Relaxed structures from a DFT study of Pt(MeCp)Me3 adsorbed on Si0.5Ge0.5(100), with OH on each dimer's Si and H on its Ge, on alternate sides of the row

They can include metastable forms and reference structures, such as a clean host or a free molecule. Learned potentials proposed many of the starting structures, and made any amorphous part.

A slab (C9Ge28H40O4PtSi28), relaxed in r2SCAN+rVV10 with the first 32 atoms held:
110
Lattice="11.0667 0 0 0 11.0667 0 0 0 32" pbc="T T F"
H 3.598 0.842 5.015
H 9.121 0.841 5.006
H 4.704 1.916 5.021
H 10.257 1.954 5.036
H 0.807 3.582 5.037
H 6.372 3.599 5.017
H 1.93 4.685 5.029
H 7.483 4.721 5.046
H 9.133 6.326 5.044
H 3.584 6.371 5
H 4.724 7.489 5.036
H 10.237 7.505 5.044
H 0.831 9.102 5.049
H 6.342 9.119 5.042
H 1.928 10.234 5.017
H 7.467 10.225 5.018
Ge 2.767 0 5.959
Ge 8.3 0 5.959
Si 0 2.767 5.959
Ge 5.533 2.767 5.959
Ge 2.767 5.533 5.959
Si 8.3 5.533 5.959
Si 0 8.3 5.959
Si 5.533 8.3 5.959
Si 1.383 1.383 7.343
Ge 6.917 1.383 7.343
Si 4.15 4.15 7.343
Ge 9.683 4.15 7.343
Si 1.383 6.917 7.343
Si 6.917 6.917 7.343
Ge 4.15 9.683 7.343
Ge 9.683 9.683 7.343
Si 2.722 2.809 8.674
Si 0.047 5.519 8.704
Ge 5.536 5.53 8.723
Ge 2.752 8.276 8.741
Si 8.258 8.305 8.69
Si 5.55 11.05 8.712
Ge 0.001 0.042 8.763
Ge 8.333 2.738 8.786
Ge 4.121 1.39 9.982
Ge 9.665 6.907 9.995
Si 1.364 4.135 10.131
Si 6.937 4.158 10.063
Si 1.398 9.696 10.063
Si 9.717 1.398 10.226
Ge 4.158 6.914 10.217
Ge 6.907 9.672 10.165
Ge 5.529 2.782 11.374
Si 8.285 5.537 11.362
Ge 11.052 8.329 11.386
Si 2.779 11.056 11.351
Si 0.036 2.769 11.572
Ge 2.723 5.492 11.616
Si 5.535 8.306 11.623
Ge 8.341 11.065 11.633
Si 1.469 1.3 12.799
Si 6.975 6.84 12.825
Si 4.086 9.764 12.833
Ge 6.825 1.431 12.933
Ge 9.64 4.232 12.867
Ge 1.281 6.973 12.948
Si 9.772 9.627 12.931
Ge 4.213 4.083 12.961
Si 5.002 0.432 14.122
Ge 3.26 2.169 14.149
Si 6.064 5.081 14.125
Ge 8.773 7.788 14.101
Ge 2.261 8.88 14.117
Si 0.523 10.629 14.071
Ge 7.767 3.324 14.153
Si 10.507 6.044 14.165
H 8.306 8.152 15.521
O 0.233 0.204 15.566
H 2.818 2.507 15.582
H 8.142 2.983 15.605
H 2.665 8.549 15.569
O 5.389 10.915 15.628
O 5.771 5.477 15.712
O 10.826 5.529 15.707
H 5.13 6.176 15.867
H 8.693 0.234 16.055
H 5.917 0.415 16.199
H 10.981 10.7 16.281
H 10.934 6.225 16.366
H 10.699 8.613 16.408
H 10.452 2.176 16.899
C 8.536 0.166 17.122
H 7.194 9.444 17.333
C 10.593 8.375 17.472
H 9.841 7.589 17.578
C 9.896 2.273 17.831
H 9.266 3.163 17.75
H 0.487 8.021 17.85
C 7.733 10.252 17.803
H 0.996 0.421 18.053
C 9.055 1.072 18.092
H 1.532 9.839 18.436
Pt 9.933 10.019 18.548
H 10.604 2.441 18.645
C 0.835 10.631 18.71
C 7.766 10.549 19.183
C 8.6 0.63 19.375
H 1.021 10.926 19.743
H 7.274 9.987 19.963
H 0.359 8.479 20.125
H 9.725 7.963 20.177
C 10.394 8.824 20.168
H 8.804 1.122 20.314
H 10.252 9.413 21.075

A slab (C9Ge28H40O4PtSi28), relaxed in r2SCAN+rVV10 with the first 32 atoms held:
110
Lattice="11.0667 0 0 0 11.0667 0 0 0 32" pbc="T T F"
H 3.598 0.842 5.015
H 9.121 0.841 5.006
H 4.704 1.916 5.021
H 10.257 1.954 5.036
H 0.807 3.582 5.037
H 6.372 3.599 5.017
H 1.93 4.685 5.029
H 7.483 4.721 5.046
H 9.133 6.326 5.044
H 3.584 6.371 5
H 4.724 7.489 5.036
H 10.237 7.505 5.044
H 0.831 9.102 5.049
H 6.342 9.119 5.042
H 1.928 10.234 5.017
H 7.467 10.225 5.018
Ge 2.767 0 5.959
Ge 8.3 0 5.959
Si 0 2.767 5.959
Ge 5.533 2.767 5.959
Ge 2.767 5.533 5.959
Si 8.3 5.533 5.959
Si 0 8.3 5.959
Si 5.533 8.3 5.959
Si 1.383 1.383 7.343
Ge 6.917 1.383 7.343
Si 4.15 4.15 7.343
Ge 9.683 4.15 7.343
Si 1.383 6.917 7.343
Si 6.917 6.917 7.343
Ge 4.15 9.683 7.343
Ge 9.683 9.683 7.343
Si 2.724 2.808 8.675
Si 0.05 5.517 8.7
Ge 5.538 5.528 8.723
Ge 2.756 8.273 8.74
Si 8.256 8.306 8.688
Si 5.547 11.053 8.715
Ge 0 0.042 8.762
Ge 8.33 2.738 8.787
Ge 4.12 1.393 9.994
Ge 9.667 6.905 9.984
Si 1.367 4.133 10.128
Si 6.934 4.156 10.069
Si 1.399 9.693 10.057
Si 9.709 1.393 10.225
Ge 4.166 6.916 10.218
Ge 6.904 9.673 10.166
Ge 5.532 2.78 11.395
Si 8.292 5.539 11.353
Ge 11.048 8.329 11.374
Si 2.778 11.046 11.354
Si 0.031 2.767 11.558
Ge 2.731 5.492 11.612
Si 5.541 8.306 11.632
Ge 8.332 11.061 11.64
Si 1.442 1.285 12.783
Si 7.003 6.848 12.821
Si 4.087 9.759 12.845
Ge 9.64 4.227 12.851
Ge 1.288 6.979 12.925
Si 9.759 9.607 12.924
Ge 6.823 1.425 12.959
Ge 4.22 4.102 12.979
Si 4.979 0.438 14.137
Ge 3.232 2.17 14.111
Si 6.093 5.109 14.12
Si 10.536 6.025 14.142
Ge 8.8 7.769 14.131
Ge 2.246 8.887 14.11
Si 0.484 10.612 14.065
Ge 7.78 3.321 14.159
H 2.748 2.479 15.544
O 0.036 0.01 15.597
H 8.19 2.995 15.608
O 5.819 5.749 15.617
H 8.361 8.134 15.556
H 2.623 8.544 15.563
O 10.904 5.46 15.658
O 5.302 10.971 15.674
H 0.611 0.654 16.02
H 3.188 5.754 16.021
H 0.389 6.016 16.218
H 5.571 0.583 16.303
H 5.112 3.077 16.339
H 5.51 5.171 16.331
H 4.914 7.687 16.941
C 3.003 5.667 17.082
H 1.655 3.877 17.224
C 5.087 2.833 17.406
H 4.404 1.992 17.549
H 6.091 2.548 17.727
C 2.187 4.671 17.724
H 3.705 8.652 17.783
C 4.337 7.764 17.862
H 6.511 5.925 18.146
C 3.496 6.555 18.081
H 7.043 4.277 18.537
Pt 4.372 4.431 18.516
H 5.024 7.92 18.695
C 6.324 5.058 18.783
C 2.186 4.941 19.11
C 3.011 6.086 19.345
H 6.454 5.342 19.829
H 1.677 4.363 19.866
H 4.097 2.335 20.083
H 5.812 2.803 20.055
C 4.79 3.177 20.103
H 3.19 6.56 20.298
H 4.659 3.741 21.027

A slab (C9Ge28H40O4PtSi28), relaxed in r2SCAN+rVV10 with the first 32 atoms held:
110
Lattice="11.0667 0 0 0 11.0667 0 0 0 32" pbc="T T F"
H 3.598 0.842 5.015
H 9.121 0.841 5.006
H 4.704 1.916 5.021
H 10.257 1.954 5.036
H 0.807 3.582 5.037
H 6.372 3.599 5.017
H 1.93 4.685 5.029
H 7.483 4.721 5.046
H 9.133 6.326 5.044
H 3.584 6.371 5
H 4.724 7.489 5.036
H 10.237 7.505 5.044
H 0.831 9.102 5.049
H 6.342 9.119 5.042
H 1.928 10.234 5.017
H 7.467 10.225 5.018
Ge 2.767 0 5.959
Ge 8.3 0 5.959
Si 0 2.767 5.959
Ge 5.533 2.767 5.959
Ge 2.767 5.533 5.959
Si 8.3 5.533 5.959
Si 0 8.3 5.959
Si 5.533 8.3 5.959
Si 1.383 1.383 7.343
Ge 6.917 1.383 7.343
Si 4.15 4.15 7.343
Ge 9.683 4.15 7.343
Si 1.383 6.917 7.343
Si 6.917 6.917 7.343
Ge 4.15 9.683 7.343
Ge 9.683 9.683 7.343
Si 2.723 2.809 8.673
Si 0.047 5.516 8.704
Ge 5.533 5.531 8.718
Ge 2.754 8.277 8.743
Si 8.259 8.305 8.688
Si 5.547 11.05 8.716
Ge 0.003 0.037 8.762
Ge 8.336 2.737 8.786
Ge 4.113 1.389 9.987
Ge 9.664 6.905 9.993
Si 1.365 4.129 10.131
Si 6.932 4.159 10.054
Si 1.397 9.693 10.068
Si 9.72 1.391 10.223
Ge 4.162 6.914 10.217
Ge 6.91 9.67 10.164
Ge 5.539 2.774 11.369
Si 8.27 5.544 11.352
Ge 11.057 8.316 11.389
Si 2.764 11.062 11.363
Si 0.036 2.76 11.572
Ge 2.725 5.489 11.611
Si 5.542 8.303 11.624
Ge 8.35 11.056 11.633
Si 1.452 1.296 12.836
Ge 9.623 4.226 12.827
Si 6.986 6.849 12.84
Si 4.092 9.765 12.818
Ge 6.841 1.431 12.93
Ge 4.223 4.083 12.944
Si 9.782 9.616 12.93
Ge 1.29 6.961 12.956
Si 5.015 0.428 14.104
Ge 3.279 2.167 14.133
Si 6.052 5.1 14.12
Si 10.493 6.017 14.135
Ge 8.794 7.786 14.12
Ge 2.284 8.874 14.104
Si 0.52 10.6 14.102
Ge 7.769 3.332 14.152
H 2.729 8.546 15.538
O 0.187 0.061 15.641
H 2.883 2.514 15.579
H 8.184 2.987 15.595
O 10.748 5.392 15.641
O 5.688 5.664 15.636
H 8.372 8.139 15.557
O 5.389 10.946 15.628
H 2.305 5.366 15.98
H 6.015 0.411 16.127
H 5.056 5.162 16.161
H 0.04 10.434 16.294
H 0.001 5.969 16.35
H 0.382 8.042 16.398
H 0.596 3.426 16.903
C 2.52 5.431 17.037
H 3.883 7.215 17.179
C 0.473 8.28 17.463
H 1.191 9.097 17.574
H 1.796 2.437 17.731
C 3.36 6.411 17.675
C 1.18 3.336 17.818
H 10.565 8.591 17.841
C 2.043 4.531 18.032
H 10.096 5.203 18.177
Pt 1.201 6.655 18.527
H 9.601 6.846 18.632
H 0.499 3.189 18.657
C 10.315 6.048 18.833
C 3.394 6.115 19.055
C 2.565 4.972 19.291
H 3.926 6.676 19.808
H 10.213 5.734 19.872
C 0.844 7.886 20.147
H 10.889 8.262 20.142
H 1.539 8.725 20.113
H 2.405 4.484 20.24
H 1.008 7.306 21.056

A slab (C9Ge28H40O4PtSi28), relaxed in r2SCAN+rVV10 with the first 32 atoms held:
110
Lattice="11.0667 0 0 0 11.0667 0 0 0 32" pbc="T T F"
H 3.598 0.842 5.015
H 9.121 0.841 5.006
H 4.704 1.916 5.021
H 10.257 1.954 5.036
H 0.807 3.582 5.037
H 6.372 3.599 5.017
H 1.93 4.685 5.029
H 7.483 4.721 5.046
H 9.133 6.326 5.044
H 3.584 6.371 5
H 4.724 7.489 5.036
H 10.237 7.505 5.044
H 0.831 9.102 5.049
H 6.342 9.119 5.042
H 1.928 10.234 5.017
H 7.467 10.225 5.018
Ge 2.767 0 5.959
Ge 8.3 0 5.959
Si 0 2.767 5.959
Ge 5.533 2.767 5.959
Ge 2.767 5.533 5.959
Si 8.3 5.533 5.959
Si 0 8.3 5.959
Si 5.533 8.3 5.959
Si 1.383 1.383 7.343
Ge 6.917 1.383 7.343
Si 4.15 4.15 7.343
Ge 9.683 4.15 7.343
Si 1.383 6.917 7.343
Si 6.917 6.917 7.343
Ge 4.15 9.683 7.343
Ge 9.683 9.683 7.343
Si 2.725 2.809 8.674
Si 0.047 5.517 8.704
Ge 5.539 5.526 8.722
Ge 2.756 8.274 8.741
Si 8.257 8.306 8.687
Si 5.547 11.05 8.716
Ge 11.064 0.043 8.758
Ge 8.332 2.739 8.788
Ge 4.118 1.391 9.99
Ge 9.66 6.905 9.99
Si 1.37 4.133 10.129
Si 6.934 4.155 10.072
Si 1.393 9.696 10.051
Si 9.715 1.395 10.225
Ge 4.167 6.91 10.216
Ge 6.906 9.669 10.167
Si 2.761 11.056 11.347
Ge 5.536 2.77 11.391
Si 8.278 5.546 11.365
Ge 11.053 8.325 11.371
Si 0.039 2.766 11.562
Ge 2.736 5.488 11.614
Si 5.54 8.299 11.629
Ge 8.338 11.061 11.635
Si 1.449 1.292 12.808
Ge 9.645 4.231 12.838
Si 4.075 9.759 12.808
Si 6.986 6.847 12.855
Ge 1.296 6.98 12.927
Si 9.768 9.611 12.916
Ge 6.831 1.417 12.959
Ge 4.228 4.09 12.971
Si 4.975 0.416 14.111
Ge 3.256 2.169 14.132
Ge 7.795 3.321 14.144
Si 6.078 5.089 14.146
Si 10.537 6.028 14.133
Ge 8.808 7.776 14.121
Ge 2.262 8.887 14.112
Si 0.491 10.604 14.073
H 2.816 2.485 15.579
H 8.246 2.987 15.576
H 8.401 8.145 15.556
H 2.667 8.55 15.559
O 5.262 10.848 15.606
O 0.011 11.045 15.604
O 10.887 5.485 15.663
O 5.746 5.627 15.678
H 0.657 0.464 16.125
H 0.298 6.096 16.23
H 7.918 10.912 16.154
H 5.595 0.354 16.315
H 5.579 4.939 16.332
H 5.816 2.492 16.354
H 6.161 8.948 16.984
C 8.005 11.024 17.224
H 9.281 1.789 17.435
C 5.866 2.758 17.415
H 6.591 3.567 17.537
H 4.879 3.092 17.74
C 8.751 0.977 17.907
H 7.363 8.027 17.883
C 6.693 8.889 17.933
H 4.447 10.682 18.076
C 7.477 10.128 18.197
H 3.864 1.27 18.349
Pt 6.525 1.162 18.565
C 4.566 0.509 18.691
H 5.972 8.703 18.73
C 8.673 0.717 19.293
C 7.866 10.616 19.485
H 4.344 0.266 19.731
H 4.947 2.725 20.036
H 9.115 1.316 20.075
C 5.981 2.398 20.131
H 6.636 3.27 20.14
H 7.641 10.143 20.429
H 6.095 1.842 21.063

A slab (Ge28H24O4Si28), relaxed in r2SCAN+rVV10 with the first 32 atoms held:
84
Lattice="11.0667 0 0 0 11.0667 0 0 0 28" pbc="T T F"
H 3.598 0.842 5.015
H 9.121 0.841 5.006
H 4.704 1.916 5.021
H 10.257 1.954 5.036
H 0.807 3.582 5.037
H 6.372 3.599 5.017
H 1.93 4.685 5.029
H 7.483 4.721 5.046
H 9.133 6.326 5.044
H 3.584 6.371 5
H 4.724 7.489 5.036
H 10.237 7.505 5.044
H 0.831 9.102 5.049
H 6.342 9.119 5.042
H 1.928 10.234 5.017
H 7.467 10.225 5.018
Ge 2.767 0 5.959
Ge 8.3 0 5.959
Si 0 2.767 5.959
Ge 5.533 2.767 5.959
Ge 2.767 5.533 5.959
Si 8.3 5.533 5.959
Si 0 8.3 5.959
Si 5.533 8.3 5.959
Si 1.383 1.383 7.343
Ge 6.917 1.383 7.343
Si 4.15 4.15 7.343
Ge 9.683 4.15 7.343
Si 1.383 6.917 7.343
Si 6.917 6.917 7.343
Ge 4.15 9.683 7.343
Ge 9.683 9.683 7.343
Si 2.722 2.809 8.674
Si 0.046 5.517 8.703
Ge 5.538 5.53 8.721
Ge 2.756 8.275 8.742
Si 8.256 8.304 8.689
Si 5.547 11.05 8.714
Ge 0.002 0.041 8.761
Ge 8.334 2.739 8.787
Ge 4.115 1.387 9.987
Ge 9.662 6.904 9.992
Si 1.364 4.133 10.13
Si 6.938 4.161 10.064
Si 1.399 9.697 10.06
Si 9.72 1.396 10.224
Ge 4.166 6.915 10.217
Ge 6.904 9.669 10.166
Ge 5.533 2.778 11.371
Si 8.282 5.541 11.368
Ge 11.053 8.326 11.373
Si 2.773 11.053 11.362
Si 0.037 2.767 11.571
Ge 2.726 5.494 11.608
Si 5.538 8.303 11.635
Ge 8.342 11.059 11.627
Si 1.453 1.292 12.813
Si 6.989 6.849 12.846
Si 4.084 9.76 12.84
Ge 6.835 1.431 12.926
Ge 4.218 4.087 12.95
Ge 9.639 4.228 12.859
Ge 1.29 6.981 12.932
Si 9.767 9.611 12.916
Si 5.015 0.431 14.112
Ge 3.269 2.164 14.129
Si 6.056 5.098 14.121
Si 10.528 6.035 14.143
Ge 8.799 7.782 14.125
Ge 2.255 8.886 14.121
Si 0.487 10.607 14.076
Ge 7.767 3.326 14.153
H 2.84 2.497 15.575
H 8.163 2.976 15.601
O 5.703 5.662 15.64
H 8.377 8.15 15.556
H 2.649 8.543 15.569
O 5.393 10.973 15.64
O 0.004 11.051 15.602
O 10.876 5.491 15.671
H 6.131 0.341 16.075
H 0.585 0.588 16.074
H 5.243 5.062 16.232
H 0.128 6.145 16.299
